Relaxed point defects in TaNaAgAuO4 (P2/c)

Each is one defect in a periodic cell, named by the atoms that it adds and removes. Nearby atoms may have rearranged, and its site needn't be the most stable one. Unless it was free, the lattice is the bulk crystal's, which may come from another functional.

One interstitial Au atom (Ag8Au9Na8O32Ta8, charge +1), loosely relaxed in r2SCAN:
65
Lattice="5.1543 -6.6667 5.2165 5.1543 6.6667 5.2165 -2.8366 0 10.4566" pbc="T T T"
O 0.117 0.729 3.227
Au 2.196 -2.234 3.863
Ag 2.147 0.903 3.938
O 4.138 4.488 4.308
O 4.189 0.677 4.616
O -0.57 -0.684 5.802
O 6.059 -4.299 6.187
O 6.048 2.183 6.165
Ta 4.779 -5.667 6.533
Na 4.704 -2.482 6.527
Ag 1.482 -0.933 6.474
Ta 4.703 0.888 6.531
Au 1.504 2.227 6.522
Na 4.846 4.15 6.52
O 3.43 -4.368 6.846
O 3.46 2.282 6.871
O 3.499 -0.625 7.234
O -1.269 0.651 8.443
O 5.289 0.67 8.447
O 5.382 4.512 8.768
Au 0.744 -2.227 9.029
O 5.333 -2.176 8.958
Ag 0.763 0.871 9.128
Na 4.1 2.61 9.117
Ta 4.033 5.817 9.07
Na 3.967 -4.081 9.151
Au 7.311 -2.235 9.244
Ta 4.027 -0.798 9.162
Ag 7.338 0.853 9.155
O 2.714 -2.162 9.441
O 2.749 4.459 9.431
O 2.793 0.73 9.843
O 9.399 0.695 9.831
O -1.938 -0.529 11.075
O 4.59 -0.477 11.076
O 4.696 -4.549 11.37
O 4.651 2.355 11.408
Ta 3.393 -5.882 11.731
Ag 1.525 -2.509 11.668
Ag 6.667 -0.563 11.706
Ta 3.329 1.046 11.742
Au 6.621 2.413 11.735
Na 3.357 4.186 11.737
Au -0.043 -0.356 11.797
Au 0.041 2.533 11.753
Na 4.367 -2.489 11.874
O 1.978 -4.631 12.102
O 2.021 2.388 12.063
O 8.697 -0.585 12.378
O 1.941 -0.407 12.461
O 3.841 0.697 13.649
O 3.96 -2.145 14.041
O 3.917 4.485 14.05
Na 2.679 -4.088 14.338
Ag 5.916 0.848 14.309
Ta 2.592 5.82 14.349
Au 5.936 -2.22 14.379
Ta 2.629 -0.812 14.39
Na 2.584 2.595 14.384
O 1.336 -2.188 14.623
O 7.952 0.641 15.027
O 3.127 -0.646 16.278
Ag 5.164 -1.065 17.037
Au 5.143 1.957 16.973
O 7.255 -0.692 17.662

One interstitial Au atom (Ag8Au9Na8O32Ta8, charge +2, atomic moments summing to 1 μB), loosely relaxed in r2SCAN:
65
Lattice="5.1543 -6.6667 5.2165 5.1543 6.6667 5.2165 -2.8366 0 10.4566" pbc="T T T"
O 0.199 0.644 3.219
Au 2.202 -2.326 3.951
Ag 2.192 0.753 4.027
O 4.18 -2.265 4.258
O 4.195 4.454 4.253
O 4.256 0.641 4.609
O -0.478 -0.629 5.785
O 6.12 -4.423 6.293
Ta 4.779 -5.774 6.47
Na 4.818 -2.551 6.53
Ag 1.556 -0.778 6.509
Ta 4.847 0.871 6.536
Au 1.526 2.26 6.531
Na 4.794 4.112 6.527
O 3.485 -4.419 6.821
O 3.499 2.178 6.837
O 3.576 -0.675 7.206
O -1.191 0.615 8.453
O 5.353 0.628 8.452
O 5.428 -2.208 8.815
O 5.381 4.438 8.847
Na 4.145 -4.118 9.137
Au 7.394 -2.271 9.115
Ta 4.082 -0.902 9.1
Ag 0.844 0.771 9.122
Ag 7.421 0.876 9.053
Na 4.175 2.516 9.117
O 2.708 4.497 9.115
Ta 4.144 5.87 9.089
Au 0.839 -2.308 9.26
O 2.81 -2.261 9.478
O 9.462 0.683 9.778
O 2.859 0.614 9.868
Au 1.723 3.454 10.673
O 4.65 -0.688 11.076
O -1.948 -0.621 11.082
O 4.71 -4.454 11.429
O 4.7 2.165 11.392
Ag 6.759 -0.736 11.528
Na 3.285 -2.589 11.703
Au 6.679 2.268 11.718
Ta 3.401 -5.797 11.761
Ag 0.052 -0.863 11.8
Ta 3.477 0.753 11.776
Na 4.124 4.174 12.035
O 2.069 -4.49 12.083
Au 0.019 2.066 12.091
O 2.053 2.149 12.267
O 2.089 -0.625 12.436
O 8.732 -0.598 12.383
O 3.934 0.618 13.682
O 3.917 -2.191 13.871
Au 5.883 -2.046 13.853
O 4.019 4.429 14.215
Na 2.759 -4.117 14.365
Ta 2.596 -0.89 14.367
Ag 5.972 0.915 14.37
Na 2.705 2.548 14.424
Ta 2.681 5.776 14.372
O 8.007 0.623 15.047
O 3.231 -0.664 16.25
O 3.295 2.225 16.66
Ag 5.289 -0.82 16.971
Au 5.261 2.271 16.971
O 7.371 -0.71 17.647

O in place of one Na atom (Ag8Au8Na7O33Ta8, charge -1), loosely relaxed in r2SCAN:
64
Lattice="5.1543 -6.6667 5.2165 5.1543 6.6667 5.2165 -2.8366 0 10.4566" pbc="T T T"
O 0.141 0.649 3.232
Au 2.183 -2.253 3.889
Ag 2.197 0.875 3.887
O 4.245 0.673 4.575
O -0.573 -0.651 5.827
O 6.101 2.23 6.218
Ta 4.82 -5.789 6.507
Ag 1.448 -0.797 6.515
Ta 4.755 0.869 6.493
Au 1.531 2.31 6.533
Na 4.87 4.121 6.527
O 3.409 -4.585 6.754
O 3.518 2.314 6.82
O 3.407 -0.433 7.218
O 4.994 -2.289 7.915
O -1.234 0.65 8.447
O 5.372 0.565 8.418
O 5.364 4.442 8.832
Na 3.908 -4.114 8.96
Ta 4.101 -0.918 9.068
Ag 7.398 0.745 9.094
Ag 0.817 0.85 9.104
Na 4.064 2.535 9.099
Ta 4.042 5.785 9.111
Au 0.813 -2.274 9.151
O 5.489 -2.488 9.311
Au 7.487 -2.4 9.344
O 2.763 -2.196 9.533
O 2.741 4.432 9.471
O 2.852 0.611 9.781
O 9.427 0.601 9.787
O -1.941 -0.68 11.049
O 4.636 -0.624 11.009
O 4.706 -4.458 11.427
O 4.655 2.24 11.367
Ta 3.383 -5.77 11.747
Na 3.414 -2.544 11.748
Ta 3.371 0.858 11.708
Au 6.619 2.229 11.669
Au 0.11 2.252 11.727
Na 3.368 4.115 11.732
Ag 0.096 -0.849 11.759
Ag 6.65 -0.834 11.776
O 2.078 2.231 12.042
O 2.06 -4.44 12.071
O 8.716 -0.703 12.412
O 2.141 -0.633 12.417
O 3.922 0.632 13.63
O 3.957 -2.248 14.026
O 4.014 4.447 13.992
Ag 5.937 0.817 14.343
Ta 2.693 5.786 14.342
Na 2.587 -4.075 14.439
Au 5.926 -2.294 14.358
Ta 2.653 -0.894 14.374
Na 2.756 2.522 14.362
O 1.304 -2.175 14.601
O 1.457 4.375 14.697
O 7.969 0.654 15.039
O 3.239 -0.552 16.227
O 3.319 -4.527 16.613
Ag 5.233 -0.818 16.959
Au 5.233 2.281 16.985
O 7.273 -0.648 17.651

O in place of one Na atom (Ag8Au8Na7O33Ta8, charge -3), loosely relaxed in r2SCAN:
64
Lattice="5.1543 -6.6667 5.2165 5.1543 6.6667 5.2165 -2.8366 0 10.4566" pbc="T T T"
O 0.213 0.621 3.207
Au 2.241 -2.282 3.868
Ag 2.253 0.896 3.89
O 4.293 0.709 4.568
O -0.47 -0.669 5.811
Ta 4.889 -5.833 6.48
Ta 4.797 0.989 6.534
Au 1.663 2.467 6.457
Na 5.045 4.196 6.518
Ag 1.415 -1.5 6.58
O 3.418 -4.75 6.703
O 3.65 2.58 6.705
O 3.271 0.067 7.205
O 3.139 -2.289 7.561
O -1.177 0.637 8.425
O 5.365 0.594 8.377
Ta 3.838 -1.077 8.809
O 5.417 4.412 8.823
Na 3.916 -4.031 8.895
O 5.386 -2.196 8.89
Au 7.347 -2.249 9.103
Ag 7.381 0.748 9.081
Ag 0.835 0.765 9.134
Na 4.021 2.493 9.08
Ta 4.106 5.773 9.098
Au 0.793 -2.306 9.389
O 2.789 4.444 9.487
O 9.47 0.607 9.739
O 2.835 0.568 9.805
O 2.686 -2.183 9.998
O -1.898 -0.675 10.989
O 4.662 -0.652 11.065
O 4.669 2.249 11.334
O 4.839 -4.46 11.398
Au 6.632 2.129 11.634
Ta 3.524 -5.768 11.721
Ag 6.701 -0.944 11.696
Ta 3.482 0.752 11.68
Au 0.171 2.225 11.722
Na 3.392 4.078 11.717
Ag 0.135 -0.836 11.797
Na 3.643 -2.546 11.878
O 2.135 2.185 12.025
O 2.174 -4.479 12.085
O 8.778 -0.755 12.405
O 2.168 -0.611 12.496
O 3.978 0.632 13.666
O 4.009 4.432 14.014
O 3.997 -2.228 14.125
Na 2.72 2.528 14.309
Ta 2.669 5.766 14.274
Na 2.626 -4.073 14.432
Au 5.968 -2.262 14.415
Ta 2.673 -0.847 14.423
Ag 6.002 0.836 14.359
O 1.356 -2.182 14.614
O 1.359 4.433 14.579
O 8.068 0.659 15.017
O 3.228 -0.51 16.291
O 3.352 -4.512 16.615
O 3.376 2.333 16.636
Ag 5.251 -0.779 16.989
Au 5.341 2.293 16.979
O 7.354 -0.651 17.575

O in place of one Na atom (Ag8Au8Na7O33Ta8, charge -2, atomic moments summing to 0.9 μB), loosely relaxed in r2SCAN:
64
Lattice="5.1543 -6.6667 5.2165 5.1543 6.6667 5.2165 -2.8366 0 10.4566" pbc="T T T"
O 0.222 0.596 3.208
Au 2.237 -2.329 3.762
Ag 2.302 0.835 3.834
O 4.333 0.632 4.567
O -0.514 -0.693 5.776
Ag 1.713 -0.889 6.105
Ta 4.851 -5.788 6.501
Ta 4.958 0.833 6.545
Au 1.633 2.207 6.472
Na 4.779 4.099 6.461
O 3.517 -4.51 6.822
O 3.595 2.193 6.789
O 3.778 -0.679 7.03
O 1.76 -0.993 8.298
O 5.366 0.649 8.438
O -1.239 0.598 8.458
O 5.409 4.416 8.74
O 5.285 -2.168 8.82
Ta 3.769 -0.971 8.984
Na 4.224 -4.14 9.079
Au 7.263 -2.21 9.075
Ag 7.399 0.801 9.103
Ag 0.831 1.109 9.118
Na 4.162 2.519 9.102
Ta 4.083 5.763 9.09
Au 0.846 -2.552 9.45
O 2.802 4.391 9.442
O 2.849 -2.519 9.79
O 9.45 0.617 9.796
O 2.935 0.719 9.804
O 4.599 -0.658 10.967
O -1.949 -0.713 11.061
O 4.81 -4.542 11.417
O 4.761 2.265 11.4
Ag 6.653 -0.818 11.643
Ta 3.459 -5.84 11.745
Ag 0.128 -0.835 11.748
Ta 3.507 0.841 11.711
Au 0.19 2.228 11.739
Au 6.725 2.271 11.719
Na 3.471 4.091 11.742
Na 3.627 -2.597 11.828
O 2.156 2.207 12.046
O 2.148 -4.502 12.081
O 8.702 -0.67 12.397
O 2.194 -0.621 12.419
O 4.003 0.615 13.637
O 4.011 -2.26 14.051
O 4.014 4.378 14.14
Au 5.983 -2.33 14.345
Ta 2.679 -0.893 14.348
Ag 6.012 0.872 14.334
Na 2.662 2.513 14.338
Na 2.661 -4.112 14.423
Ta 2.699 5.738 14.351
O 1.356 -2.227 14.546
O 1.288 4.467 14.613
O 8.034 0.632 15.022
O 3.386 -0.546 16.181
O 3.39 -4.555 16.622
O 3.361 2.291 16.611
Ag 5.339 -0.839 16.941
Au 5.332 2.299 16.933
O 7.367 -0.727 17.613

O in place of one Ag atom (Ag7Au8Na8O33Ta8, charge +1), loosely relaxed in r2SCAN:
64
Lattice="5.1543 -6.6667 5.2165 5.1543 6.6667 5.2165 -2.8366 0 10.4566" pbc="T T T"
O 0.177 0.651 3.236
Au 2.225 -2.256 3.938
Ag 2.23 0.857 3.881
O 4.15 4.464 4.24
O 4.241 0.657 4.584
O -0.557 -0.656 5.871
Ta 4.775 -5.768 6.545
Na 4.881 -2.546 6.536
Ag 1.492 -0.844 6.539
Ta 4.86 0.817 6.508
Au 1.588 2.289 6.48
Na 4.819 4.082 6.549
O 3.472 -4.427 6.844
O 3.54 2.205 6.81
O 3.517 -0.66 7.205
O -1.262 0.588 8.407
O 5.311 0.611 8.446
O 5.41 4.462 8.848
O 5.352 -2.239 8.86
Na 4.016 -4.089 9.099
Au 0.737 -2.262 9.143
Ta 4.035 -0.883 9.126
Ag 7.359 0.712 9.106
Ag 0.792 0.811 9.111
Na 4.094 2.524 9.125
Ta 4.06 5.777 9.123
Au 7.322 -2.295 9.187
O 2.763 4.432 9.439
O 2.702 -2.22 9.468
O 2.816 0.645 9.832
O 9.407 0.655 9.833
O 4.597 -0.644 11.046
O -1.97 -0.682 11.087
O 4.761 -4.351 11.362
O 4.684 2.228 11.418
Ta 3.512 -5.7 11.708
Na 3.366 -2.506 11.747
Au 0.097 2.22 11.729
Au 6.652 2.261 11.727
Na 3.319 4.1 11.725
Ag 0.091 -0.856 11.786
Ag 6.636 -0.86 11.758
Ta 3.382 0.865 11.764
O 2.123 -4.433 12.034
O 2.057 2.214 12.06
O 8.701 -0.647 12.432
O 2.122 -0.628 12.455
O 3.929 0.634 13.679
O 3.977 -2.249 14.009
O 3.922 4.455 14.009
Au 5.943 -2.303 14.333
Na 2.644 -4.126 14.355
Ta 2.684 -0.896 14.392
Ag 5.966 0.735 14.368
Na 2.628 2.538 14.356
Ta 2.625 5.791 14.449
O 1.353 -2.242 14.695
O 8.02 0.656 15.057
O 3.162 -0.656 16.271
O 3.287 -4.484 16.631
O 3.343 2.183 16.656
Au 5.312 2.153 16.943
O 5.806 -0.197 17.243
O 7.14 -0.483 17.652

O in place of one Ag atom (Ag7Au8Na8O33Ta8, charge -1), loosely relaxed in r2SCAN:
64
Lattice="5.1543 -6.6667 5.2165 5.1543 6.6667 5.2165 -2.8366 0 10.4566" pbc="T T T"
O 0.205 0.631 3.194
Ag 2.253 0.816 3.828
Au 2.224 -2.314 3.89
O 4.265 0.66 4.549
O 4.21 4.097 4.521
O -0.469 -0.628 5.791
Au 1.55 2.304 6.358
Ta 4.854 -5.793 6.484
Na 4.88 -2.559 6.531
Ag 1.538 -0.815 6.495
Ta 4.857 0.806 6.49
Na 4.976 4.071 6.599
O 3.499 -4.451 6.81
O 3.496 2.169 6.769
O 3.562 -0.709 7.183
O 5.262 0.63 8.447
O -1.235 0.695 8.443
O 8.125 -0.926 8.53
O 5.398 4.438 8.825
O 5.414 -2.263 8.956
Na 3.974 -4.129 9.103
Au 0.622 -2.18 9.103
Ta 4.068 -0.895 9.121
Ag 0.768 0.812 9.137
Ag 7.346 1.201 9.075
Na 4.038 2.528 9.098
Ta 4.057 5.799 9.105
O 2.649 -2.156 9.401
O 2.774 4.422 9.426
Au 7.398 -2.518 9.47
O 2.814 0.638 9.816
O 9.458 0.797 9.765
O -2.075 -0.654 10.959
O 4.592 -0.659 11.048
O 4.731 -4.423 11.315
O 4.702 2.2 11.399
Na 3.343 -2.547 11.701
Ag 0.009 -0.823 11.674
Ta 3.365 0.865 11.741
Au 0.127 2.274 11.75
Au 6.677 2.267 11.724
Na 3.421 4.135 11.749
Ta 3.43 -5.813 11.789
Ag 6.619 -0.78 11.819
O 2.121 -4.437 12.028
O 2.092 2.243 12.061
O 2.084 -0.619 12.42
O 8.703 -0.629 12.405
O 3.936 0.615 13.649
O 3.989 -2.222 13.965
O 3.774 4.515 14.025
Ta 2.229 5.745 14.249
Na 2.75 -4.109 14.349
Au 5.953 -2.3 14.322
Ta 2.664 -0.897 14.359
Ag 5.971 0.78 14.36
Na 2.804 2.498 14.387
O 1.363 -2.263 14.66
O 8.016 0.627 15.019
O 3.153 -0.675 16.238
O 3.314 -4.421 16.66
O 3.336 2.149 16.663
Au 5.31 2.257 16.925
O 7.387 -0.65 17.551

O in place of one Ag atom (Ag7Au8Na8O33Ta8, charge -3), loosely relaxed in r2SCAN:
64
Lattice="5.1543 -6.6667 5.2165 5.1543 6.6667 5.2165 -2.8366 0 10.4566" pbc="T T T"
O 0.285 0.622 3.178
Au 2.193 -2.297 3.815
Ag 2.346 0.776 3.947
O 4.414 0.648 4.613
O -0.466 -0.678 5.794
Na 4.701 -2.583 6.447
Ta 4.872 -5.802 6.48
Ag 1.592 -0.859 6.49
Au 1.734 2.129 6.495
Na 4.73 4.121 6.451
Ta 5.298 0.817 6.591
O 3.51 -4.482 6.83
O 3.707 2.144 6.827
O 3.648 -0.682 7.149
O 7.112 0.516 7.228
O -1.219 0.699 8.418
O 5.114 0.742 8.603
O 5.371 -2.196 8.834
O 5.372 4.447 8.764
Na 4.16 -4.105 9.106
Au 0.794 -2.288 9.06
Au 7.338 -2.225 9.139
Ta 4.029 -0.818 9.059
Ag 0.783 0.797 9.115
Na 3.929 2.562 9.069
Ta 4.084 5.835 9.11
Ag 7.384 1.453 9.188
O 2.761 -2.26 9.398
O 2.752 4.501 9.426
O 9.499 0.705 9.786
O 2.747 0.598 9.87
O -1.939 -0.652 11.012
O 4.623 -0.627 11.04
O 4.862 -4.507 11.404
O 4.711 2.257 11.365
Ta 3.416 -5.743 11.664
Na 3.47 -2.532 11.659
Ag 0.095 -1.08 11.66
Ag 6.681 -0.76 11.679
Au 0.141 2.306 11.727
Au 6.685 2.297 11.72
Na 3.434 4.141 11.698
Ta 3.442 0.862 11.77
O 2.156 -4.361 11.958
O 2.113 2.258 12.044
O 2.092 -0.638 12.345
O 8.731 -0.615 12.378
O 3.899 0.6 13.615
O 3.984 -2.223 13.898
O 3.967 4.497 13.947
Na 2.717 -4.097 14.297
Au 5.943 -2.257 14.252
Ta 2.627 -0.872 14.276
Na 2.62 2.574 14.304
Ta 2.655 5.847 14.272
O 1.328 -2.293 14.553
O 1.33 4.522 14.618
O 8.125 0.697 14.987
O 3.118 -0.916 16.156
O 3.311 2.473 16.417
O 3.315 -4.414 16.621
Au 5.323 2.595 16.755
Ag 5.285 -1.401 16.909
O 7.367 -0.595 17.568

O in place of one Ag atom (Ag7Au8Na8O33Ta8, charge -2, atomic moments summing to 0.9 μB), loosely relaxed in r2SCAN:
64
Lattice="5.1543 -6.6667 5.2165 5.1543 6.6667 5.2165 -2.8366 0 10.4566" pbc="T T T"
O 0.276 0.626 3.18
Au 2.205 -2.299 3.836
Ag 2.318 0.772 3.944
O 4.374 0.649 4.625
O -0.471 -0.687 5.798
Na 4.739 -2.552 6.448
Na 4.728 4.149 6.44
Ta 4.876 -5.781 6.493
Ag 1.562 -0.856 6.485
Ta 5.231 0.904 6.539
Au 1.702 2.169 6.513
O 3.526 -4.455 6.821
O 3.693 2.149 6.818
O 3.587 -0.68 7.152
O -1.226 0.696 8.416
O 5.197 0.688 8.52
O 5.366 -2.202 8.803
O 5.387 4.439 8.757
Ta 4.003 -0.852 9.039
Na 4.141 -4.115 9.106
Au 0.789 -2.294 9.124
Au 7.333 -2.228 9.12
Ag 0.79 0.809 9.113
Na 3.995 2.542 9.076
Ta 4.082 5.814 9.099
Ag 7.303 0.841 9.392
O 2.768 4.47 9.428
O 2.759 -2.273 9.452
O 2.783 0.6 9.833
O 9.495 0.691 9.796
O -1.921 -0.645 11.018
O 4.629 -0.632 11.019
O 4.845 -4.506 11.407
O 4.734 2.243 11.354
Ta 3.406 -5.758 11.652
Na 3.494 -2.542 11.697
Ag 0.095 -0.944 11.712
Ag 6.662 -0.812 11.747
Au 0.146 2.313 11.696
Au 6.697 2.309 11.743
Na 3.457 4.124 11.706
Ta 3.465 0.862 11.761
O 2.124 -4.381 11.917
O 2.12 2.24 11.998
O 2.109 -0.657 12.363
O 8.734 -0.616 12.38
O 3.892 0.62 13.621
O 3.989 -2.213 13.966
O 3.976 4.479 13.982
Na 2.528 2.58 14.235
Na 2.674 -4.098 14.29
Au 5.954 -2.262 14.297
Ta 2.646 -0.858 14.29
Ta 2.677 5.844 14.285
O 1.342 -2.257 14.585
O 1.322 4.534 14.61
O 8.119 0.674 14.981
O 3.151 -0.808 16.216
O 3.285 2.503 16.308
O 3.319 -4.402 16.612
Au 5.3 2.539 16.615
Ag 5.288 -1.239 16.913
O 7.371 -0.616 17.572
O 4.421 0.832 17.593

O in place of one Ta atom (Ag8Au8Na8O33Ta7, charge -1), loosely relaxed in r2SCAN:
64
Lattice="5.1543 -6.6667 5.2165 5.1543 6.6667 5.2165 -2.8366 0 10.4566" pbc="T T T"
O 0.285 0.534 3.524
Au 2.175 -2.249 3.967
Ag 2.25 0.737 3.989
O 4.165 -2.168 4.261
O 4.182 4.393 4.29
O 4.278 0.679 4.602
O -0.561 -0.656 5.897
O 5.965 -4.183 6.085
O 6.115 2.269 6.194
O 4.854 -5.073 6.512
Na 4.814 -2.348 6.535
Ta 4.806 0.942 6.527
Au 1.49 2.282 6.542
Na 4.794 4.224 6.545
Ag 1.456 -0.804 6.575
O 3.471 2.25 6.837
O 3.718 -4.246 6.87
O 3.521 -0.596 7.214
O 5.312 0.663 8.446
O -1.245 0.671 8.488
O 5.4 -2.173 8.826
O 5.377 4.371 8.824
Ag 7.353 0.7 8.984
Ta 4.114 5.863 9.045
Na 4.275 -4.21 9.127
Au 0.711 -2.285 9.087
Ta 4.018 -0.894 9.132
Ag 0.786 0.827 9.145
Na 4.045 2.575 9.146
Au 7.381 -2.238 9.174
O 2.717 -2.233 9.422
O 9.29 0.56 9.522
O 2.793 4.393 9.623
O 2.836 0.645 9.837
O -1.766 -0.783 10.966
O 4.588 -0.695 11.061
O 4.685 -4.441 11.45
O 4.828 2.103 11.404
Au 6.885 2.144 11.54
Ta 3.378 -5.861 11.769
Na 3.37 -2.597 11.756
Ag 0.133 -0.853 11.758
Ag 6.589 -0.886 11.812
Ta 3.411 0.878 11.76
Na 3.385 4.138 11.755
Au -0.057 2.196 11.853
O 2.064 -4.441 12.052
O 1.984 2.113 12.058
O 2.156 -0.673 12.448
O 8.494 -0.787 12.564
O 3.929 0.654 13.677
O 3.923 4.394 13.899
O 4.007 -2.211 14.103
Na 2.656 2.587 14.35
Na 2.451 -4.19 14.363
Ta 2.685 -0.882 14.369
Ag 5.971 0.813 14.376
Au 6.006 -2.271 14.463
Ta 2.625 5.862 14.483
O 7.99 0.668 15.046
O 3.223 -0.585 16.289
Ag 5.281 -0.824 16.974
Au 5.258 2.292 16.956
O 7.31 -0.656 17.619

O in place of one Ta atom (Ag8Au8Na8O33Ta7, charge -3), loosely relaxed in r2SCAN:
64
Lattice="5.1543 -6.6667 5.2165 5.1543 6.6667 5.2165 -2.8366 0 10.4566" pbc="T T T"
O 0.314 0.435 3.615
Au 2.173 -2.321 3.924
Ag 2.291 0.774 3.94
O 4.164 -2.161 4.241
O 4.196 4.361 4.295
O 4.307 0.689 4.592
O -0.585 -0.706 5.929
Na 4.841 -2.321 6.527
Ag 1.465 -0.835 6.524
Ta 4.811 0.945 6.525
Na 4.795 4.216 6.537
Au 1.485 2.284 6.55
O 4.853 -4.935 6.701
O 3.471 2.243 6.835
O 3.681 -4.094 6.956
O 3.529 -0.598 7.196
O 5.287 0.677 8.448
O -1.252 0.664 8.479
O 5.399 -2.165 8.819
O 5.363 4.302 8.791
Na 4.385 -4.259 9.104
Au 0.705 -2.286 9.061
Au 7.392 -2.291 9.144
Ta 4.017 -0.891 9.121
Ag 7.316 0.789 9.071
Na 4.024 2.555 9.143
Ta 4.123 5.817 9.053
Ag 0.77 0.845 9.157
O 2.707 -2.206 9.429
O 9.291 0.528 9.5
O 2.792 4.352 9.652
O 2.83 0.653 9.832
O -1.761 -0.812 10.96
O 4.579 -0.687 11.049
O 4.681 -4.46 11.434
O 4.798 2.121 11.419
Au 6.856 2.244 11.647
Na 3.382 -2.613 11.746
Ta 3.377 -5.893 11.759
Ag 0.133 -0.826 11.767
Ag 6.606 -0.837 11.753
Ta 3.399 0.882 11.754
Au -0.065 2.273 11.796
Na 3.359 4.116 11.767
O 2.076 -4.45 12.049
O 1.974 2.11 12.058
O 2.165 -0.683 12.438
O 8.494 -0.84 12.58
O 3.928 0.655 13.671
O 3.916 4.383 13.879
O 4.01 -2.203 14.085
Ag 5.986 0.813 14.348
Na 2.679 2.582 14.348
Na 2.401 -4.22 14.374
Ta 2.688 -0.885 14.36
Au 6.004 -2.312 14.471
Ta 2.604 5.868 14.493
O 8.003 0.653 15.038
O 3.227 -0.582 16.283
O 3.143 -4.099 16.477
O 3.283 2.264 16.641
Au 5.27 2.295 16.934
Ag 5.269 -0.824 17.003
O 7.306 -0.672 17.606

O in place of one Ta atom (Ag8Au8Na8O33Ta7, charge -5), loosely relaxed in r2SCAN:
64
Lattice="5.1543 -6.6667 5.2165 5.1543 6.6667 5.2165 -2.8366 0 10.4566" pbc="T T T"
O 0.357 0.423 3.513
Au 2.25 -2.352 3.878
Ag 2.322 0.795 3.867
O 4.193 4.289 4.302
O 4.308 0.667 4.56
O -0.578 -0.731 5.886
O 6.096 2.25 6.192
Ag 1.47 -1.01 6.508
Ta 4.801 0.892 6.495
Au 1.473 2.226 6.529
Na 4.822 4.177 6.513
Na 4.875 -2.434 6.587
O 4.061 -4.493 6.68
O 3.461 2.211 6.812
O 3.527 -0.607 7.206
O 3.137 -3.509 7.306
O 5.291 0.651 8.433
O -1.269 0.613 8.461
O 5.431 4.289 8.745
Na 4.361 -4.342 8.948
O 5.365 -2.209 8.877
Ag 7.301 0.723 9.02
Ta 4.175 5.804 9.007
Ta 3.986 -0.924 9.119
Na 4.072 2.52 9.114
Au 7.363 -2.359 9.217
Au 0.662 -2.253 9.161
Ag 0.741 0.971 9.222
O 9.242 0.423 9.489
O 2.635 -2.123 9.599
O 2.863 4.314 9.595
O 2.848 0.638 9.846
O -1.768 -0.797 10.914
O 4.643 -0.716 11.028
O 4.686 2.154 11.315
O 4.671 -4.508 11.404
Na 3.349 -2.675 11.749
Ag 6.66 -0.833 11.711
Au 0.275 2.489 11.697
Na 3.354 4.071 11.735
Ta 3.358 -5.93 11.752
Ag 0.128 -0.705 11.759
Ta 3.461 0.804 11.771
Au 6.521 2.661 11.894
O 2.048 -4.523 11.97
O 2.152 2.052 12.195
O 8.541 -0.891 12.542
O 2.16 -0.702 12.466
O 3.988 0.626 13.689
O 4.123 -2.121 13.85
O 3.892 4.332 13.87
Au 6.094 -2.302 14.302
Ag 6.048 0.826 14.292
Ta 2.759 -0.963 14.366
Na 2.717 2.52 14.365
Ta 2.587 5.811 14.446
O 1.403 -2.246 14.694
O 8.04 0.6 14.999
Na 2.364 -4.4 15.12
O 3.203 -0.57 16.261
O 3.825 -3.33 16.363
Au 5.246 2.238 16.917
Ag 5.257 -1.363 16.977
O 7.289 -0.713 17.576

O in place of one Ta atom (Ag8Au8Na8O33Ta7, charge -2, atomic moments summing to 0.9 μB), loosely relaxed in r2SCAN:
64
Lattice="5.1543 -6.6667 5.2165 5.1543 6.6667 5.2165 -2.8366 0 10.4566" pbc="T T T"
O 0.287 0.524 3.557
Au 2.178 -2.283 3.95
Ag 2.26 0.754 3.995
O 4.168 -2.167 4.261
O 4.195 4.374 4.285
O 4.293 0.684 4.601
O -0.571 -0.67 5.903
O 5.943 -4.195 6.091
O 6.119 2.27 6.193
Na 4.845 -2.336 6.537
Ag 1.464 -0.819 6.546
Ta 4.81 0.947 6.53
Na 4.792 4.222 6.538
O 4.819 -5.051 6.556
Au 1.488 2.292 6.555
O 3.473 2.25 6.844
O 3.699 -4.18 6.897
O 3.532 -0.599 7.203
O -1.245 0.672 8.484
O 5.298 0.676 8.453
O 5.403 -2.167 8.818
O 5.376 4.361 8.801
Ag 7.336 0.739 9.029
Ta 4.117 5.856 9.041
Na 4.285 -4.211 9.131
Au 0.72 -2.297 9.054
Au 7.392 -2.28 9.142
Ta 4.021 -0.89 9.124
Ag 0.781 0.831 9.149
Na 4.044 2.58 9.15
O 2.723 -2.229 9.418
O 9.299 0.545 9.507
O 2.796 4.39 9.625
O 2.833 0.649 9.834
O -1.761 -0.804 10.958
O 4.582 -0.691 11.054
O 4.684 -4.444 11.446
O 4.804 2.115 11.417
Au 6.858 2.186 11.612
Ta 3.381 -5.87 11.766
Na 3.375 -2.6 11.754
Ag 0.138 -0.87 11.761
Ag 6.599 -0.867 11.776
Ta 3.402 0.875 11.758
Na 3.361 4.133 11.752
Au -0.072 2.183 11.852
O 2.073 -4.442 12.054
O 1.972 2.103 12.063
O 2.164 -0.685 12.446
O 8.501 -0.793 12.562
O 3.927 0.651 13.674
O 3.929 4.392 13.874
O 4.004 -2.215 14.107
Na 2.68 2.585 14.348
Na 2.445 -4.199 14.368
Ta 2.687 -0.884 14.369
Ag 5.975 0.819 14.364
Au 6.004 -2.289 14.471
Ta 2.622 5.86 14.482
O 7.995 0.671 15.041
O 3.228 -0.581 16.289
Au 5.266 2.304 16.947
Ag 5.28 -0.8 16.985
O 7.313 -0.662 17.608
